Relaxed surfaces of SrHg2F6 (Immm)

Miller indices refer to the conventional cell with roughly a = 4.0 Å, b = 12.0 Å, c = 5.6 Å. A slab's termination, or an adsorbate's site, needn't be the most stable one. Unless it was free, the lattice is the bulk crystal's, which may come from another functional.

A (010) slab (18 F, 6 Hg and 3 Sr atoms), relaxed in r2SCAN:
27
Lattice="3.9985 0 0 0 5.6284 0 0 0 31.3472" pbc="T T F"
F 0.425 1.495 7.606
F 3.562 4.126 7.606
Hg 1.994 2.81 7.755
Sr 3.993 5.625 9.675
F 2.046 1.424 9.768
F 1.941 4.197 9.768
F 0.044 1.417 11.725
Hg 1.994 2.81 11.737
F 3.944 4.204 11.725
F 2.028 1.377 13.643
F 1.959 4.244 13.643
Hg 3.993 5.625 13.656
F 3.993 1.355 15.665
Sr 1.994 2.81 15.665
F 3.993 4.266 15.665
F 1.959 1.377 17.687
F 2.028 4.244 17.687
Hg 3.993 5.625 17.674
F 3.944 1.417 19.605
Hg 1.994 2.81 19.593
F 0.044 4.204 19.605
F 1.941 1.424 21.562
F 2.046 4.197 21.562
Sr 3.993 5.625 21.655
Hg 1.994 2.81 23.575
F 3.562 1.495 23.724
F 0.425 4.126 23.724

A (112) slab (30 F, 10 Hg and 5 Sr atoms), relaxed in r2SCAN:
45
Lattice="6.8778 0 0 -2.2502 8.6149 0 0 0 27.5079" pbc="T T F"
F 0.683 7.387 7.748
F 4.602 5.486 8.512
Hg -1.172 7.682 8.541
F 3.74 8.096 9.078
Sr 2.251 6.054 9.19
F 1.11 3.902 9.253
F 4.46 2.281 9.988
Hg 5.71 4.275 10.046
F -0.007 6.358 10.191
F 1.255 0.531 10.521
Hg 2.305 2.563 10.779
F 3.403 4.675 10.846
Sr 5.712 0.663 11.355
F 2.296 7.127 11.413
F -0.052 2.849 11.474
F 3.371 0.891 12.3
F -1.191 5.335 12.335
Hg 0.041 7.428 12.296
F 4.691 7.816 12.911
F 2.348 3.405 12.99
Hg 3.47 5.613 13.018
F 5.664 1.548 13.741
Sr 0.022 3.735 13.754
F 1.257 5.922 13.766
Hg 3.451 1.857 14.49
F 4.573 4.064 14.518
F -0.02 8.268 14.597
Hg 0.002 0.041 15.212
F 1.234 2.134 15.173
F 3.55 6.578 15.207
F 0.095 4.62 16.034
F 4.625 0.342 16.095
Sr 1.209 6.806 16.153
F 3.518 2.794 16.662
Hg 4.616 4.906 16.729
F -1.211 6.939 16.987
F 0.05 1.112 17.317
Hg 1.211 3.194 17.462
F 2.461 5.188 17.52
Sr 4.67 1.415 18.318
F 5.811 3.567 18.255
F 0.93 7.988 18.43
F 2.319 1.983 18.996
Hg -1.035 8.403 18.967
F 6.238 0.082 19.76

A (011) slab (18 F, 6 Hg and 3 Sr atoms), relaxed in r2SCAN:
27
Lattice="3.9985 0 0 1.9993 6.5808 0 0 0 29.898" pbc="T T F"
F 3.998 4.078 7.804
Hg 3.999 6.042 8.297
F 1.999 1.542 8.435
F 1.999 6.567 9.477
Sr 3.999 2.474 9.75
F 3.999 4.852 10.48
F 1.999 3.012 11.041
Hg 1.999 5.451 11.601
F 3.999 1.242 11.946
F 3.999 6.102 12.862
Hg 1.999 1.829 13.222
F 1.999 4.197 13.616
F 3.999 2.366 14.46
Sr 3.999 4.814 14.949
F 1.999 0.681 15.438
F 1.999 5.43 16.283
Hg 3.999 1.218 16.676
F 3.999 3.525 17.036
F 1.999 1.805 17.952
Hg 1.999 4.177 18.297
F 3.999 0.035 18.857
F 3.999 4.775 19.418
Sr 1.999 0.573 20.148
F 1.999 3.061 20.421
F 3.999 1.505 21.463
Hg 3.999 3.586 21.601
F 3.999 5.549 22.094

A (101) slab (24 F, 8 Hg and 4 Sr atoms), relaxed in r2SCAN:
36
Lattice="6.8778 0 0 -3.4125 5.9715 0 0 0 26.8388" pbc="T T F"
F 3.57 1.991 7.756
F -0.042 4.087 7.756
F 3.421 5.896 7.761
Sr 1.159 1.998 8.471
Hg 4.591 0.029 8.563
Hg -2.253 4.001 8.563
F 2.326 4.007 9.313
F 2.318 0.011 9.367
F -1.14 2.018 9.367
F 1.152 1.986 10.942
F 4.576 0.068 10.989
F -2.212 4.007 10.989
Hg 2.322 0.028 11.792
Hg -1.128 2.03 11.792
Sr 2.322 4.001 11.789
F 0.041 0.07 12.573
F 3.482 1.982 12.623
F -0.007 4.007 12.623
F 2.353 0.037 14.216
F -1.136 2.061 14.216
F 2.306 3.973 14.266
Sr 0.025 0.043 15.05
Hg 3.474 2.013 15.047
Hg 0.024 4.015 15.047
F 4.558 0.036 15.85
F -2.23 3.975 15.85
F 1.194 2.057 15.897
F 0.021 0.036 17.526
F 3.486 2.025 17.471
F 0.028 4.032 17.471
Hg 4.599 0.042 18.276
Hg -2.245 4.014 18.276
Sr 1.187 2.045 18.368
F 5.654 2.052 19.083
F 2.39 4.119 19.077
F -1.024 5.927 19.083

A (010) slab (24 F, 8 Hg and 4 Sr atoms), relaxed in r2SCAN with the first 12 atoms held:
36
Lattice="3.9985 0 0 0 5.6284 0 0 0 37.296" pbc="T T F"
F 0 1.36 15.674
Sr 1.999 2.814 15.674
F 0 4.268 15.674
Hg 0 0 17.674
F 1.999 1.381 17.698
F 1.999 4.247 17.698
F 0 1.433 19.598
Hg 1.999 2.814 19.622
F 0 4.196 19.598
Sr 0 0 21.622
F 1.999 1.454 21.622
F 1.999 4.175 21.622
F 0.431 1.499 7.615
F 3.568 4.13 7.615
Hg 1.999 2.814 7.763
Sr 0 0 9.684
F 2.052 1.428 9.777
F 1.947 4.201 9.777
F 0.049 1.421 11.733
Hg 1.999 2.814 11.745
F 3.949 4.207 11.733
Hg 0 0 13.665
F 2.034 1.38 13.652
F 1.965 4.248 13.652
F 0.035 1.434 23.644
Hg 1.999 2.814 23.631
F 3.964 4.195 23.644
Hg 0 0 25.551
F 2.049 1.393 25.563
F 1.95 4.235 25.563
F 0.052 1.387 27.519
F 3.946 4.242 27.519
Sr 1.999 2.814 27.612
Hg 0 0 29.533
F 2.43 1.316 29.681
F 1.569 4.313 29.681
